Relaxed structures from a DFT study of interstitial H in amorphous In-Zn oxide (In:Zn = 5:1)

They can include metastable forms and reference structures, such as a clean host or a free molecule. Learned potentials proposed many of the starting structures, and made any amorphous part.

A periodic cell (HIn60O102Zn12, charge -1), relaxed in r2SCAN:
175
Lattice="13.2382 0 0 0 13.2382 0 0 0 13.2382" pbc="T T T"
O 7.38 2.005 0.191
In 13.089 12.156 0.235
In 11.137 1.699 0.312
Zn 7.257 8.04 0.324
O 12.541 8.439 0.54
In 9.442 10.523 0.538
Zn 7.943 0.143 0.606
O 5.833 6.667 0.599
In 5.369 1.89 0.718
In 2.413 10.293 0.727
In 5.699 10.989 0.787
O 10.253 3.447 1.024
O 10.746 6.136 1.044
In 3.954 7.553 1.037
O 2.565 5.98 1.074
O 11.251 11.392 1.084
O 1.343 3.336 1.156
O 6.04 13.02 1.264
In 3.311 4.17 1.369
In 0.692 7.028 1.421
O 12.463 0.683 1.598
O 9.516 0.76 1.608
O 2.102 8.487 1.569
In 1.39 1.353 1.672
O 4.445 9.646 1.685
O 7.695 10.841 1.74
O 7.898 4.753 1.751
O 0.828 11.094 1.843
O 3.642 2.139 1.96
In 8.416 2.717 2.138
Zn 9.694 7.265 2.171
O 10.094 9.186 2.151
In 12.188 9.711 2.176
O 7.789 7.775 2.304
In 11.222 4.596 2.534
O 13.145 5.509 2.493
In 6.492 6.049 2.591
In 10.96 12.804 2.731
O 6.418 2.069 2.825
O 4.787 7.348 3.081
O 4.561 4.7 3.173
In 8.31 9.61 3.344
In 6.092 13.209 3.341
O 1.56 0.356 3.428
O 12.852 8.224 3.565
O 12.496 3.265 3.687
O 9.704 3.393 3.744
O 10.235 6.125 3.731
O 12.167 11.319 3.685
In 4.558 9.372 3.787
In 4.444 2.735 3.867
In 1.067 11.55 3.928
In 0.763 4.621 4.163
O 2.557 9.934 4.223
O 5.014 11.451 4.157
O 10.227 0.513 4.387
O 9.523 10.936 4.409
O 4.555 0.793 4.58
O 6.679 9.394 4.628
O 2.318 3.214 4.724
In 4.027 6.185 4.663
O 1.954 6.424 4.677
Zn 11.66 7.036 4.723
O 6.861 5.866 4.798
In 11.167 2.264 4.881
In 8.906 4.962 4.932
In 1.236 8.485 4.856
O 7.214 13.057 5.107
In 1.441 1.263 5.336
In 11.341 10.233 5.359
Zn 3.717 12.385 5.373
O 12.858 5.704 5.704
Zn 6.569 7.691 5.666
O 4.5 8.042 5.657
O 10.636 8.338 5.714
O 0.201 10.174 5.685
O 1.871 12.382 5.728
In 9.253 12.535 5.73
O 12.703 1.126 5.785
O 5.074 3.116 5.926
O 7.925 3.333 5.942
In 6.323 11.11 5.882
In 5.842 1.136 6.278
Zn 6.419 4.48 6.309
O 3.668 5.53 6.723
O 9.905 5.465 6.67
O 10.938 2.841 6.941
In 3.2 3.449 6.902
In 1.523 6.048 6.92
O 11.204 11.739 6.902
O 4.995 12.494 6.922
O 2.848 1.429 6.974
O 1.553 8.128 7.035
O 7.787 7.87 7.066
O 8.066 11.269 7.083
O 1.134 4.013 7.291
In 11.807 4.739 7.293
In 0.822 11.313 7.303
O 9.549 0.622 7.401
In 3.623 8.81 7.432
In 9.812 7.408 7.478
O 5.487 9.889 7.517
In 11.756 0.715 7.624
In 8.844 2.63 7.613
H 11.886 9.089 7.693
O 6.953 1.312 7.972
O 6.469 5.152 8.066
O 2.683 10.642 8.149
O 0.414 13.162 8.179
O 11.823 6.718 8.263
In 7.489 9.489 8.298
In 8.118 12.794 8.625
In 11.063 10.553 8.676
In 2.321 0.614 8.786
In 4.635 5.702 8.807
In 0.038 8.153 8.769
In 4.704 11.447 8.844
O 9.566 9.104 8.859
O 3.51 3.915 9.07
O 4.029 7.654 9.093
O 13.221 10.393 9.116
O 1.371 6.198 9.166
O 12.298 4.23 9.341
In 1.221 4.064 9.425
O 8.949 3.401 9.541
O 9.286 6.425 9.488
O 6.764 11.396 9.516
Zn 5.857 1.203 9.632
O 4.232 0.133 9.674
O 11.519 1.218 9.691
O 9.746 11.819 9.654
In 7.633 5.212 9.791
Zn 11.263 6.028 10.03
O 1.569 2.087 10.092
O 7.138 8.742 10.237
In 1.883 10.454 10.323
O 7.796 0.604 10.447
O 5.923 2.942 10.418
In 10.942 3.163 10.549
O 4.022 10.295 10.502
O 1.704 12.597 10.477
O 5.729 6.098 10.646
O 1.094 8.481 10.591
In 9.3 8.045 10.836
In 5.109 8.402 10.841
In 0.061 0.867 10.933
O 11.527 7.858 11.038
In 3.978 3.259 11.143
In 9.94 13.209 11.121
In 2.053 6.707 11.205
In 7.634 10.687 11.25
In 7.78 2.479 11.39
O 2.187 4.511 11.411
O 10.828 5.009 11.662
O 7.727 4.535 11.845
O 9.817 1.921 11.894
O 9.443 9.821 11.865
In 3.154 13.041 11.905
Zn 12.956 8.998 11.957
O 12.559 2.627 12.09
O 3.594 7.749 12.144
O 11.831 13.105 12.091
O 4.209 1.475 12.24
O 0.902 10.581 12.344
Zn 5.997 5.331 12.448
O 8.595 12.166 12.54
O 0.345 6.209 12.571
O 8.639 7.127 12.614
O 6.381 9.605 12.624
In 0.521 4.167 12.732
Zn 11.63 6.781 12.704
O 1.377 0.376 13.032
O 4.771 3.924 13.098
In 9.22 5.135 13.181
O 3.795 11.63 13.224

A periodic cell (HIn60O102Zn12, charge -1), relaxed in HSE06:
175
Lattice="13.2382 0 0 0 13.2382 0 0 0 13.2382" pbc="T T T"
O 7.363 1.992 0.18
In 13.076 12.16 0.219
In 11.12 1.719 0.305
Zn 7.253 8.032 0.326
In 9.438 10.54 0.536
Zn 7.934 0.139 0.623
O 5.828 6.664 0.612
O 12.551 8.412 0.566
In 5.365 1.887 0.713
In 2.399 10.321 0.725
In 5.683 10.987 0.803
O 10.243 3.45 1.036
O 10.723 6.121 1.049
In 3.957 7.554 1.022
O 1.366 3.324 1.139
O 11.249 11.395 1.078
O 2.591 5.975 1.174
O 6.022 13.008 1.282
In 3.328 4.164 1.382
In 0.709 7.003 1.424
O 2.1 8.478 1.429
O 12.443 0.698 1.573
O 9.515 0.767 1.607
In 1.365 1.358 1.682
O 7.877 4.753 1.738
O 4.427 9.659 1.698
O 7.7 10.852 1.734
O 0.816 11.1 1.834
O 3.667 2.153 1.974
In 8.407 2.732 2.138
O 10.087 9.199 2.138
Zn 9.696 7.272 2.181
In 12.18 9.705 2.173
O 7.791 7.783 2.313
In 11.212 4.604 2.541
O 13.138 5.523 2.524
In 6.498 6.062 2.6
In 10.978 12.822 2.716
O 6.431 2.057 2.82
O 4.789 7.357 3.083
O 4.571 4.7 3.206
In 8.303 9.628 3.33
In 6.082 13.212 3.347
O 1.519 0.365 3.429
O 12.845 8.251 3.589
O 12.469 3.289 3.705
O 9.686 3.4 3.747
O 10.239 6.125 3.738
O 12.163 11.316 3.671
In 4.547 9.377 3.791
In 4.459 2.739 3.876
In 1.06 11.545 3.917
In 0.745 4.625 4.189
O 2.527 9.91 4.176
O 5.009 11.448 4.174
O 10.263 0.5 4.388
O 9.512 10.917 4.43
O 4.569 0.801 4.58
In 4.006 6.204 4.649
O 6.681 9.41 4.618
O 2.301 3.21 4.723
O 1.944 6.435 4.697
Zn 11.654 7.037 4.744
O 6.892 5.873 4.796
In 11.151 2.274 4.89
In 8.92 4.968 4.949
In 1.221 8.491 4.878
O 7.217 13.051 5.094
In 1.429 1.262 5.338
In 11.347 10.243 5.351
Zn 3.722 12.402 5.388
O 12.868 5.701 5.736
Zn 6.59 7.703 5.653
O 4.492 8.056 5.651
O 10.668 8.357 5.746
O 0.202 10.188 5.69
O 1.869 12.379 5.701
In 9.256 12.533 5.718
O 12.703 1.177 5.814
O 5.084 3.088 5.937
In 6.328 11.109 5.884
O 7.95 3.355 5.967
In 5.862 1.118 6.276
Zn 6.423 4.474 6.306
O 3.685 5.512 6.7
O 9.92 5.525 6.659
O 10.917 2.882 6.924
In 3.208 3.438 6.894
In 1.55 6.046 6.927
O 11.189 11.738 6.886
O 5.009 12.494 6.92
O 2.816 1.431 6.978
O 1.561 8.121 7.042
O 7.796 7.905 7.067
O 8.058 11.284 7.087
O 1.175 4.026 7.297
In 11.784 4.77 7.306
In 0.853 11.306 7.295
O 9.561 0.625 7.379
In 3.64 8.811 7.43
In 9.814 7.445 7.491
O 5.497 9.899 7.523
In 11.76 0.704 7.618
In 8.853 2.617 7.62
H 11.873 9.107 7.717
O 6.969 1.287 7.963
O 6.487 5.136 8.073
O 2.705 10.64 8.123
O 0.42 13.138 8.17
O 11.825 6.749 8.284
In 7.487 9.5 8.311
In 8.152 12.786 8.626
In 11.072 10.554 8.655
In 2.314 0.613 8.791
In 4.657 5.671 8.795
In 0.059 8.156 8.762
In 4.712 11.44 8.848
O 9.553 9.127 8.883
O 4.059 7.619 9.044
O 3.526 3.906 9.071
O 0.017 10.377 9.095
O 1.379 6.192 9.171
O 12.299 4.245 9.333
In 1.224 4.06 9.41
O 8.954 3.407 9.531
O 9.278 6.449 9.496
O 6.776 11.41 9.533
Zn 5.866 1.179 9.616
O 9.817 11.864 9.627
O 4.226 0.119 9.651
O 11.537 1.254 9.657
In 7.651 5.217 9.792
Zn 11.257 6.045 10.043
O 1.534 2.081 10.068
O 7.101 8.754 10.24
In 1.872 10.457 10.323
O 7.837 0.612 10.429
O 5.92 2.895 10.439
In 10.943 3.168 10.536
O 4.002 10.247 10.464
O 1.702 12.605 10.492
O 5.746 6.072 10.627
O 1.09 8.472 10.598
In 9.302 8.054 10.85
In 5.085 8.361 10.797
In 0.029 0.869 10.892
In 3.991 3.259 11.147
O 11.508 7.85 11.085
In 9.92 13.193 11.144
In 2.034 6.69 11.197
In 7.583 10.668 11.274
In 7.785 2.471 11.387
O 2.188 4.491 11.394
O 10.814 4.994 11.658
O 7.733 4.52 11.837
O 9.827 1.915 11.88
O 9.391 9.823 11.878
In 3.119 13.056 11.935
Zn 12.962 8.983 11.981
O 12.557 2.619 12.087
O 3.623 7.652 12.109
O 11.835 13.097 12.061
O 4.177 1.481 12.252
O 0.888 10.59 12.337
Zn 6.001 5.333 12.447
O 8.573 12.165 12.536
O 0.365 6.167 12.592
O 8.624 7.116 12.601
In 0.549 4.127 12.711
Zn 11.642 6.75 12.725
O 6.369 9.614 12.654
O 1.379 0.356 13.08
O 4.762 3.923 13.096
In 9.211 5.135 13.176
O 3.794 11.61 13.189

A periodic cell (HIn60O102Zn12, charge -1), relaxed in r2SCAN:
175
Lattice="13.2382 0 0 0 13.2382 0 0 0 13.2382" pbc="T T T"
O 7.352 1.997 0.202
In 13.076 12.148 0.209
In 11.08 1.706 0.318
Zn 7.268 8.042 0.315
In 9.431 10.543 0.519
Zn 7.895 0.126 0.641
O 5.843 6.666 0.593
O 12.487 8.428 0.614
In 5.34 1.898 0.718
O 2.593 6.023 0.706
In 5.681 10.989 0.71
In 2.411 10.283 0.817
In 4.003 7.605 1.043
O 1.325 3.346 1.148
O 10.225 3.443 1.063
O 10.684 6.113 1.114
O 11.235 11.407 1.078
In 3.268 4.212 1.317
O 5.966 13.011 1.259
O 12.447 0.688 1.534
In 0.624 7.048 1.516
O 9.481 0.761 1.618
In 1.409 1.347 1.607
O 2.108 8.43 1.59
O 4.44 9.694 1.706
O 7.673 10.874 1.7
O 7.864 4.735 1.76
O 0.803 11.103 1.839
O 3.603 2.157 1.932
O 10.064 9.205 2.149
In 8.378 2.707 2.175
Zn 9.673 7.285 2.217
In 12.152 9.74 2.198
O 7.771 7.788 2.3
O 13.158 5.451 2.498
In 11.19 4.602 2.583
In 6.489 6.061 2.588
In 10.969 12.839 2.713
O 6.366 2.056 2.829
O 4.473 4.707 3.113
O 4.782 7.358 3.061
In 8.277 9.655 3.305
In 5.946 13.183 3.343
O 1.509 0.374 3.371
O 12.851 8.188 3.52
O 12.46 3.258 3.71
O 12.165 11.355 3.668
O 9.67 3.421 3.781
O 10.227 6.174 3.797
In 4.554 9.397 3.813
In 4.385 2.736 3.851
In 1.084 11.562 3.92
O 2.527 9.916 4.122
In 0.754 4.583 4.183
O 4.936 11.466 4.264
O 10.252 0.538 4.378
O 9.522 10.925 4.399
O 4.502 0.81 4.628
O 1.967 6.388 4.598
O 6.679 9.424 4.599
O 2.305 3.19 4.727
In 4.042 6.182 4.654
O 6.832 5.876 4.796
Zn 11.681 7.055 4.776
In 1.241 8.47 4.817
In 11.143 2.293 4.938
In 8.89 4.995 4.979
O 7.239 13.084 5.018
In 1.421 1.259 5.291
In 11.36 10.282 5.331
O 4.529 8.038 5.627
O 0.212 10.168 5.636
O 12.88 5.703 5.708
Zn 6.571 7.728 5.671
O 1.786 12.428 5.696
Zn 3.687 12.379 5.68
In 9.259 12.555 5.699
O 12.699 1.173 5.834
O 5.065 3.142 5.9
O 10.87 8.387 5.912
In 6.364 11.153 5.86
O 7.902 3.369 5.976
In 5.968 1.222 6.19
Zn 6.381 4.516 6.34
O 3.689 5.478 6.688
O 9.958 5.477 6.693
In 3.194 3.395 6.917
In 1.573 6.026 6.861
O 1.641 8.112 6.919
O 11.131 11.754 6.863
O 2.783 1.387 6.991
O 10.947 2.888 6.985
O 7.872 7.887 6.998
O 5.186 12.621 6.964
O 8.11 11.303 7.062
O 1.125 3.988 7.284
In 11.866 4.775 7.334
In 0.899 11.174 7.32
O 9.548 0.652 7.376
In 3.661 8.89 7.376
In 9.867 7.396 7.517
O 5.588 9.908 7.452
In 11.758 0.687 7.627
In 8.866 2.667 7.633
O 3.003 10.923 7.555
O 6.978 1.406 7.961
O 6.431 5.184 8.096
In 7.532 9.496 8.249
O 11.917 6.822 8.322
O 0.334 12.976 8.258
In 10.949 10.64 8.642
In 8.076 12.85 8.587
O 12.889 10.012 8.723
In 2.268 0.501 8.769
In 4.567 5.729 8.812
O 9.626 9.1 8.823
In 4.759 11.49 8.78
In 0.35 7.997 8.901
O 1.542 6.19 9.05
O 4.207 7.732 8.98
H 1.939 9.448 8.975
O 3.501 3.901 9.088
In 1.246 4.084 9.422
O 12.318 4.288 9.389
O 9.303 6.424 9.498
O 6.788 11.404 9.482
Zn 5.824 1.244 9.572
O 8.939 3.426 9.562
O 4.216 0.15 9.674
O 11.485 1.228 9.671
O 9.645 11.838 9.665
In 7.619 5.233 9.796
O 1.528 2.024 10.046
Zn 11.293 6.066 10.075
O 7.223 8.75 10.199
O 7.768 0.624 10.434
O 5.897 2.949 10.425
O 4.162 10.298 10.419
O 1.733 12.403 10.44
In 10.924 3.168 10.537
In 2.069 10.207 10.609
O 5.692 6.127 10.665
In 9.295 8.05 10.849
In 5.189 8.391 10.787
In 0.038 0.8 10.889
O 1.054 8.243 10.914
In 3.946 3.228 11.139
O 11.452 7.823 11.142
In 9.904 13.226 11.12
In 7.666 10.718 11.206
In 7.745 2.479 11.397
O 2.1 4.472 11.433
O 10.812 4.975 11.694
In 2.101 6.617 11.741
O 7.702 4.539 11.845
O 9.463 9.847 11.848
In 3.154 13.02 11.835
O 9.791 1.925 11.897
Zn 12.869 8.957 12.034
O 11.827 12.994 11.998
O 12.507 2.544 12.073
O 3.652 7.957 12.169
O 4.158 1.467 12.259
Zn 5.978 5.325 12.446
O 0.894 10.514 12.396
O 8.571 12.189 12.54
O 8.644 7.114 12.622
O 6.424 9.603 12.59
In 0.389 4.097 12.744
O 0.207 6.12 12.736
Zn 11.548 6.761 12.779
O 1.363 0.355 12.97
O 4.743 3.924 13.072
O 3.76 11.552 13.127
In 9.189 5.112 13.201

A periodic cell (HIn60O102Zn12, charge -1), relaxed in HSE06:
175
Lattice="13.2382 0 0 0 13.2382 0 0 0 13.2382" pbc="T T T"
O 7.338 1.986 0.188
In 13.071 12.154 0.201
In 11.066 1.735 0.319
Zn 7.263 8.039 0.314
In 9.431 10.559 0.515
O 5.845 6.66 0.606
O 12.497 8.415 0.633
Zn 7.892 0.126 0.652
In 5.338 1.893 0.713
O 2.606 6.006 0.728
In 5.668 10.988 0.734
In 2.402 10.297 0.829
In 4.009 7.6 1.036
O 1.351 3.334 1.143
O 10.212 3.452 1.07
O 10.668 6.103 1.112
O 11.236 11.413 1.07
In 3.287 4.204 1.331
O 5.957 12.999 1.279
O 12.427 0.704 1.516
In 0.622 7.04 1.538
O 2.105 8.417 1.489
O 9.482 0.773 1.62
In 1.394 1.351 1.632
O 7.844 4.737 1.745
O 4.428 9.694 1.714
O 7.684 10.882 1.697
O 0.797 11.111 1.835
O 3.622 2.159 1.94
O 10.063 9.22 2.138
In 8.368 2.723 2.174
Zn 9.682 7.294 2.219
In 12.147 9.74 2.193
O 7.779 7.801 2.305
O 13.159 5.455 2.528
In 11.182 4.608 2.587
In 6.507 6.081 2.594
In 10.983 12.857 2.698
O 6.374 2.049 2.819
O 4.454 4.696 3.14
O 4.78 7.353 3.055
In 8.28 9.672 3.295
O 1.463 0.382 3.386
In 5.95 13.191 3.351
O 12.859 8.204 3.53
O 12.431 3.283 3.731
O 12.155 11.351 3.652
O 9.655 3.424 3.778
O 10.235 6.173 3.795
In 4.551 9.395 3.812
In 4.38 2.73 3.862
In 1.072 11.559 3.919
O 2.513 9.899 4.082
In 0.738 4.58 4.213
O 4.948 11.456 4.265
O 10.287 0.523 4.383
O 9.511 10.91 4.425
O 4.51 0.806 4.621
In 4.023 6.191 4.642
O 1.958 6.394 4.61
O 6.685 9.433 4.585
O 2.285 3.174 4.728
O 6.862 5.878 4.786
Zn 11.675 7.058 4.796
In 1.236 8.481 4.833
In 11.132 2.296 4.947
In 8.907 4.996 4.987
O 7.234 13.08 5.019
In 1.415 1.245 5.317
In 11.365 10.295 5.326
O 4.537 8.039 5.61
O 0.217 10.189 5.624
O 12.889 5.704 5.737
Zn 6.597 7.732 5.652
Zn 3.69 12.348 5.666
O 1.793 12.418 5.682
In 9.258 12.557 5.691
O 12.701 1.219 5.872
O 5.068 3.111 5.91
O 10.89 8.413 5.926
In 6.372 11.144 5.862
O 7.93 3.396 5.998
In 5.947 1.188 6.204
Zn 6.385 4.499 6.334
O 3.704 5.466 6.668
O 9.973 5.544 6.667
In 3.196 3.391 6.913
In 1.589 6.03 6.861
O 1.658 8.118 6.918
O 11.122 11.752 6.854
O 2.771 1.391 7.008
O 10.917 2.937 6.958
O 7.877 7.921 7.002
O 5.179 12.595 6.956
O 8.104 11.318 7.067
O 1.167 3.994 7.283
In 11.836 4.805 7.341
In 0.928 11.143 7.322
O 9.568 0.654 7.362
In 3.684 8.871 7.361
In 9.864 7.432 7.521
O 5.602 9.905 7.458
O 3.023 10.881 7.524
In 11.774 0.659 7.63
In 8.869 2.648 7.634
O 6.987 1.371 7.948
O 6.447 5.165 8.098
O 0.362 12.944 8.235
O 11.892 6.842 8.337
In 7.531 9.507 8.264
In 10.948 10.635 8.62
In 8.11 12.843 8.592
O 12.865 9.982 8.675
In 2.263 0.512 8.786
In 4.595 5.706 8.798
O 9.612 9.121 8.839
In 4.761 11.474 8.776
O 4.204 7.696 8.949
In 0.339 7.991 8.909
O 1.499 6.193 9.011
H 1.881 9.535 8.981
O 3.509 3.91 9.096
In 1.243 4.098 9.405
O 12.313 4.297 9.375
O 8.947 3.426 9.549
O 9.28 6.451 9.502
O 6.799 11.418 9.496
Zn 5.835 1.212 9.571
O 11.528 1.261 9.645
O 9.714 11.886 9.639
O 4.212 0.125 9.655
In 7.633 5.23 9.793
O 1.51 2.038 10.04
Zn 11.267 6.076 10.078
O 7.193 8.761 10.206
O 7.802 0.631 10.421
O 5.894 2.906 10.439
O 4.15 10.261 10.392
In 10.929 3.171 10.525
O 1.727 12.439 10.472
O 5.709 6.111 10.645
In 2.062 10.227 10.617
In 5.167 8.358 10.745
In 0.023 0.827 10.883
In 9.288 8.058 10.861
O 1.07 8.226 10.915
In 3.958 3.232 11.138
In 9.898 13.207 11.147
O 11.438 7.822 11.169
In 7.616 10.705 11.231
In 7.752 2.471 11.392
O 2.101 4.488 11.415
O 10.788 4.968 11.681
O 7.707 4.524 11.834
In 2.098 6.616 11.79
O 9.807 1.916 11.883
O 9.414 9.85 11.857
In 3.127 13.033 11.876
O 11.842 12.991 11.977
O 12.507 2.558 12.083
Zn 12.889 8.931 12.052
O 3.692 7.891 12.156
O 4.138 1.472 12.262
Zn 5.983 5.326 12.444
O 0.896 10.516 12.395
O 8.557 12.189 12.537
O 8.63 7.107 12.612
O 6.415 9.622 12.62
In 0.436 4.074 12.737
O 0.216 6.09 12.766
Zn 11.558 6.726 12.781
O 1.366 0.349 13.022
O 4.735 3.92 13.065
O 3.753 11.538 13.119
In 9.178 5.116 13.195

A periodic cell (HIn60O102Zn12, charge -1), relaxed in r2SCAN:
175
Lattice="13.2382 0 0 0 13.2382 0 0 0 13.2382" pbc="T T T"
O 3.806 11.665 0.041
O 7.387 1.974 0.189
In 11.123 1.703 0.321
Zn 7.257 8.08 0.331
In 9.512 10.297 0.312
In 13.108 12.142 0.27
O 12.57 8.497 0.501
Zn 7.977 0.064 0.574
O 5.846 6.684 0.579
In 5.371 1.864 0.705
In 2.449 10.277 0.793
In 5.716 10.987 0.753
O 10.249 3.454 1.029
O 2.549 5.979 0.966
In 3.957 7.541 1.033
O 11.23 11.344 1.034
O 10.729 6.153 1.074
O 1.344 3.33 1.181
O 6.077 13.014 1.255
In 3.308 4.177 1.354
In 0.681 7.068 1.44
O 12.451 0.656 1.586
O 9.502 0.759 1.595
O 7.748 10.821 1.599
In 1.395 1.345 1.668
O 7.908 4.765 1.73
O 2.136 8.473 1.693
O 4.481 9.629 1.664
O 3.638 2.131 1.941
O 0.834 11.079 1.882
In 8.404 2.721 2.117
Zn 9.684 7.264 2.228
O 10.107 9.167 2.185
In 12.172 9.709 2.181
O 7.782 7.784 2.3
O 13.154 5.458 2.412
In 11.204 4.599 2.547
In 6.506 6.054 2.577
In 10.901 12.765 2.687
O 6.407 2.083 2.82
O 4.55 4.69 3.149
O 4.797 7.328 3.063
In 8.296 9.674 3.264
In 6.096 13.229 3.331
O 1.548 0.351 3.428
O 12.895 8.156 3.487
O 12.48 3.248 3.68
O 9.692 3.396 3.748
O 12.116 11.329 3.673
O 10.255 6.146 3.785
In 4.591 9.354 3.765
In 4.431 2.731 3.856
In 1.036 11.553 3.938
In 0.772 4.591 4.094
O 5.04 11.454 4.104
O 2.623 9.957 4.266
O 10.228 0.482 4.386
O 9.484 10.909 4.47
O 4.528 0.786 4.562
O 1.982 6.389 4.61
O 6.692 9.4 4.59
O 2.31 3.204 4.726
In 4.064 6.163 4.656
Zn 11.705 7.057 4.744
O 6.863 5.862 4.797
In 1.285 8.47 4.766
In 11.163 2.239 4.88
In 8.913 4.962 4.957
O 7.195 13.075 5.114
In 1.442 1.258 5.334
Zn 3.704 12.337 5.292
In 11.332 10.295 5.399
Zn 6.612 7.697 5.647
O 4.548 8.01 5.643
O 0.219 10.162 5.567
O 12.883 5.666 5.677
O 1.875 12.375 5.732
O 12.705 1.108 5.805
In 9.224 12.547 5.751
O 5.06 3.108 5.923
O 10.907 8.365 5.913
In 6.312 11.104 5.852
O 7.924 3.361 5.965
In 5.783 1.113 6.284
Zn 6.399 4.475 6.331
O 3.679 5.51 6.716
O 9.93 5.468 6.693
In 1.551 6.007 6.82
O 10.941 2.834 6.939
In 3.203 3.431 6.934
O 4.947 12.464 6.888
O 2.813 1.422 6.994
O 7.865 7.937 7.014
O 1.611 8.077 6.956
O 11.151 11.712 7.008
O 8.019 11.306 7.088
In 0.854 11.217 7.249
O 1.134 4.019 7.322
In 11.831 4.733 7.291
O 9.518 0.624 7.431
In 3.657 8.784 7.401
In 9.85 7.407 7.504
O 5.501 9.881 7.495
In 11.749 0.662 7.626
In 8.85 2.639 7.618
O 6.888 1.351 7.975
O 6.448 5.206 8.069
O 2.66 10.575 8.221
O 0.37 13.016 8.201
O 11.857 6.758 8.276
In 7.541 9.536 8.263
O 13.019 9.991 8.59
In 8.008 12.846 8.623
In 2.263 0.547 8.775
In 4.612 5.724 8.838
In 0.211 7.976 8.771
O 9.671 9.128 8.85
In 4.684 11.444 8.819
In 11.067 10.66 8.926
O 3.496 3.933 9.092
O 4.064 7.694 9.098
O 1.449 6.213 9.203
O 12.295 4.253 9.344
O 8.939 3.418 9.541
In 1.219 4.074 9.452
O 9.272 6.471 9.496
O 6.696 11.417 9.512
O 4.193 0.13 9.655
Zn 5.799 1.236 9.668
O 11.496 1.185 9.7
O 9.491 11.794 9.728
In 7.635 5.24 9.781
O 1.537 2.058 10.057
Zn 11.232 6.047 10.061
O 7.239 8.796 10.215
O 5.894 2.994 10.426
In 2.008 10.383 10.431
O 7.707 0.648 10.474
In 10.939 3.171 10.549
O 4.105 10.314 10.537
O 1.688 12.52 10.471
O 1.037 8.529 10.642
O 5.742 6.166 10.659
In 9.306 8.13 10.829
In 5.147 8.408 10.867
In 0.074 0.88 10.991
O 11.631 10.565 11.033
In 9.912 0.036 11.069
O 11.414 7.796 11.085
In 3.944 3.258 11.162
In 7.632 10.729 11.219
In 2.005 6.728 11.314
In 7.752 2.517 11.405
O 2.139 4.496 11.437
H 11.772 11.466 11.376
O 10.812 4.978 11.672
O 7.726 4.579 11.843
O 9.805 1.943 11.894
Zn 12.788 9.21 11.886
In 3.143 13.012 11.903
O 12.55 2.629 12.107
O 11.829 13.084 12.083
O 4.201 1.459 12.223
O 3.565 7.811 12.152
Zn 5.986 5.335 12.442
O 1.055 10.618 12.415
O 8.689 12.109 12.474
O 0.3 6.217 12.59
O 8.688 7.225 12.619
O 6.332 9.584 12.55
In 0.475 4.187 12.792
Zn 11.624 6.864 12.771
O 1.358 0.401 13.005
O 4.773 3.92 13.094
In 9.234 5.169 13.168
